Relaxed surfaces of ScGaCu2 (Fm-3m)

Miller indices refer to the conventional cell with roughly a = 6.1 Å. A slab's termination, or an adsorbate's site, needn't be the most stable one. Unless it was free, the lattice is the bulk crystal's, which may come from another functional.

A (111) slab (6 Cu, 3 Ga and 3 Sc atoms), relaxed in RPBE with the first 4 atoms held:
12
Lattice="4.4322 0 0 -2.2161 3.8384 0 0 0 24.852" pbc="T T F"
Cu 0 2.559 11.069
Ga 2.216 1.279 11.974
Cu 0 0 12.878
Sc 0 2.559 13.783
Cu 0 0 7.549
Cu 2.216 1.279 8.26
Ga 0 2.559 8.392
Sc 0 0 10.061
Cu 2.216 1.279 14.687
Ga 0 0 15.632
Cu 0 2.559 16.548
Sc 2.216 1.279 17.35

A (111) slab with H added as an adsorbate (18 Cu, 9 Ga, 1 H and 9 Sc atoms), relaxed in RPBE with the first 24 atoms held:
37
Lattice="0 7.6768 0 -6.6483 3.8384 0 0 0 24.852" pbc="T T F"
Cu 0 0 6.299
Cu -2.216 3.838 6.299
Cu -4.432 7.677 6.299
Cu -2.216 1.279 7.01
Cu -4.432 5.118 7.01
Cu 0 5.118 7.01
Ga -4.432 2.559 7.142
Ga 0 2.559 7.142
Ga -2.216 6.397 7.142
Sc 0 0 8.811
Sc -2.216 3.838 8.811
Sc -4.432 7.677 8.811
Cu -4.432 2.559 9.819
Cu 0 2.559 9.819
Cu -2.216 6.397 9.819
Ga -2.216 1.279 10.724
Ga -4.432 5.118 10.724
Ga 0 5.118 10.724
Cu 0 0 11.628
Cu -2.216 3.838 11.628
Cu -4.432 7.677 11.628
Sc -4.432 2.559 12.533
Sc 0 2.559 12.533
Sc -2.216 6.397 12.533
Cu -2.259 1.304 13.467
Cu -4.389 5.143 13.467
Cu 0 5.068 13.467
Ga 0 0 14.104
Ga -2.216 3.838 14.378
Ga -4.432 7.677 14.378
Cu -4.062 2.345 15.3
Cu 0 2.986 15.3
Cu -2.586 6.184 15.3
Sc -1.699 0.981 16.12
Sc -4.95 4.819 16.12
Sc 0 5.716 16.12
H 0 0 17.156

A (111) slab with H added as an adsorbate (18 Cu, 9 Ga, 1 H and 9 Sc atoms), relaxed in RPBE with the first 24 atoms held:
37
Lattice="0 7.6768 0 -6.6483 3.8384 0 0 0 24.852" pbc="T T F"
Cu 0 0 6.299
Cu -2.216 3.838 6.299
Cu -4.432 7.677 6.299
Cu -2.216 1.279 7.01
Cu -4.432 5.118 7.01
Cu 0 5.118 7.01
Ga -4.432 2.559 7.142
Ga 0 2.559 7.142
Ga -2.216 6.397 7.142
Sc 0 0 8.811
Sc -2.216 3.838 8.811
Sc -4.432 7.677 8.811
Cu -4.432 2.559 9.819
Cu 0 2.559 9.819
Cu -2.216 6.397 9.819
Ga -2.216 1.279 10.724
Ga -4.432 5.118 10.724
Ga 0 5.118 10.724
Cu 0 0 11.628
Cu -2.216 3.838 11.628
Cu -4.432 7.677 11.628
Sc -4.432 2.559 12.533
Sc 0 2.559 12.533
Sc -2.216 6.397 12.533
Cu -4.431 5.117 13.403
Cu -2.217 8.945 13.437
Cu -6.639 8.963 13.437
Ga -2.225 3.844 14.33
Ga -6.633 3.829 14.399
Ga -4.416 7.669 14.399
Cu -6.6 6.37 15.227
Cu -2.187 6.437 15.318
Cu -4.451 10.192 15.318
Sc -2.193 1.335 16.106
Sc -4.342 5.067 16.061
Sc -0.036 5.071 16.106
H -0.372 2.773 16.8

A (111) slab with CH3 added as an adsorbate (1 C, 18 Cu, 9 Ga, 3 H and 9 Sc atoms), relaxed in RPBE with the first 24 atoms held:
40
Lattice="0 7.6768 0 -6.6483 3.8384 0 0 0 24.852" pbc="T T F"
Cu 0 0 6.299
Cu -2.216 3.838 6.299
Cu -4.432 7.677 6.299
Cu -2.216 1.279 7.01
Cu -4.432 5.118 7.01
Cu 0 5.118 7.01
Ga -4.432 2.559 7.142
Ga 0 2.559 7.142
Ga -2.216 6.397 7.142
Sc 0 0 8.811
Sc -2.216 3.838 8.811
Sc -4.432 7.677 8.811
Cu -4.432 2.559 9.819
Cu 0 2.559 9.819
Cu -2.216 6.397 9.819
Ga -2.216 1.279 10.724
Ga -4.432 5.118 10.724
Ga 0 5.118 10.724
Cu 0 0 11.628
Cu -2.216 3.838 11.628
Cu -4.432 7.677 11.628
Sc -4.432 2.559 12.533
Sc 0 2.559 12.533
Sc -2.216 6.397 12.533
Cu -2.258 1.304 13.462
Cu -4.39 5.142 13.462
Cu 0 5.07 13.462
Ga 0 0 14.108
Ga -2.216 3.838 14.382
Ga -4.432 7.677 14.382
Cu -4.059 2.343 15.296
Cu 0 2.99 15.296
Cu -2.59 6.182 15.296
Sc -1.689 0.975 16.117
Sc -4.96 4.813 16.117
Sc 0 5.727 16.117
C 0 0 17.878
H -0.863 0.498 18.377
H -5.785 4.337 18.377
H 0 6.68 18.377

A (111) slab with CH3 added as an adsorbate (1 C, 18 Cu, 9 Ga, 3 H and 9 Sc atoms), relaxed in RPBE with the first 24 atoms held:
40
Lattice="0 7.6768 0 -6.6483 3.8384 0 0 0 24.852" pbc="T T F"
Cu 0 0 6.299
Cu -2.216 3.838 6.299
Cu -4.432 7.677 6.299
Cu -2.216 1.279 7.01
Cu -4.432 5.118 7.01
Cu 0 5.118 7.01
Ga -4.432 2.559 7.142
Ga 0 2.559 7.142
Ga -2.216 6.397 7.142
Sc 0 0 8.811
Sc -2.216 3.838 8.811
Sc -4.432 7.677 8.811
Cu -4.432 2.559 9.819
Cu 0 2.559 9.819
Cu -2.216 6.397 9.819
Ga -2.216 1.279 10.724
Ga -4.432 5.118 10.724
Ga 0 5.118 10.724
Cu 0 0 11.628
Cu -2.216 3.838 11.628
Cu -4.432 7.677 11.628
Sc -4.432 2.559 12.533
Sc 0 2.559 12.533
Sc -2.216 6.397 12.533
Cu -2.216 1.279 13.424
Cu 0 5.118 13.424
Cu -4.432 5.118 13.518
Ga -2.215 3.838 14.418
Ga -4.432 7.678 14.418
Ga -0.001 7.676 14.418
Cu -4.432 2.574 15.241
Cu -6.635 6.39 15.241
Cu -2.229 6.39 15.241
Sc -2.216 1.279 16.084
Sc 0 5.118 16.084
Sc -4.432 5.118 16.377
C -4.432 5.118 18.603
H -5.341 4.642 19.016
H -3.566 4.568 19.016
H -4.39 6.143 19.016

A (111) slab with CH3 added as an adsorbate (1 C, 18 Cu, 9 Ga, 3 H and 9 Sc atoms), relaxed in RPBE with the first 24 atoms held:
40
Lattice="0 7.6768 0 -6.6483 3.8384 0 0 0 24.852" pbc="T T F"
Cu 0 0 6.299
Cu -2.216 3.838 6.299
Cu -4.432 7.677 6.299
Cu -2.216 1.279 7.01
Cu -4.432 5.118 7.01
Cu 0 5.118 7.01
Ga -4.432 2.559 7.142
Ga 0 2.559 7.142
Ga -2.216 6.397 7.142
Sc 0 0 8.811
Sc -2.216 3.838 8.811
Sc -4.432 7.677 8.811
Cu -4.432 2.559 9.819
Cu 0 2.559 9.819
Cu -2.216 6.397 9.819
Ga -2.216 1.279 10.724
Ga -4.432 5.118 10.724
Ga 0 5.118 10.724
Cu 0 0 11.628
Cu -2.216 3.838 11.628
Cu -4.432 7.677 11.628
Sc -4.432 2.559 12.533
Sc 0 2.559 12.533
Sc -2.216 6.397 12.533
Cu -4.428 5.115 13.41
Cu 0 5.123 13.41
Cu -2.221 8.954 13.41
Ga 0 0.003 14.378
Ga -2.214 3.837 14.378
Ga -4.435 7.675 14.378
Cu -4.432 2.559 15.306
Cu 0 2.559 15.273
Cu -2.216 6.397 15.306
Sc -4.429 5.116 16.065
Sc 0 5.122 16.065
Sc -2.219 8.954 16.065
C 0 2.559 17.398
H -0.859 2.063 17.912
H 0 3.551 17.912
H -5.789 5.901 17.912

A (111) slab (18 Cu, 9 Ga and 9 Sc atoms), relaxed in RPBE with the first 24 atoms held:
36
Lattice="0 7.6768 0 -6.6483 3.8384 0 0 0 24.852" pbc="T T F"
Cu 0 0 6.299
Cu -2.216 3.838 6.299
Cu -4.432 7.677 6.299
Cu -2.216 1.279 7.01
Cu -4.432 5.118 7.01
Cu 0 5.118 7.01
Ga -4.432 2.559 7.142
Ga 0 2.559 7.142
Ga -2.216 6.397 7.142
Sc 0 0 8.811
Sc -2.216 3.838 8.811
Sc -4.432 7.677 8.811
Cu -4.432 2.559 9.819
Cu 0 2.559 9.819
Cu -2.216 6.397 9.819
Ga -2.216 1.279 10.724
Ga -4.432 5.118 10.724
Ga 0 5.118 10.724
Cu 0 0 11.628
Cu -2.216 3.838 11.628
Cu -4.432 7.677 11.628
Sc -4.432 2.559 12.533
Sc 0 2.559 12.533
Sc -2.216 6.397 12.533
Cu -2.216 1.28 13.424
Cu -4.432 5.118 13.424
Cu 0 5.118 13.424
Ga 0 0 14.384
Ga -2.216 3.838 14.387
Ga -4.432 7.677 14.387
Cu -4.432 2.559 15.299
Cu 0 2.559 15.299
Cu -2.216 6.397 15.299
Sc -2.213 1.278 16.092
Sc -4.435 5.116 16.092
Sc 0 5.122 16.092
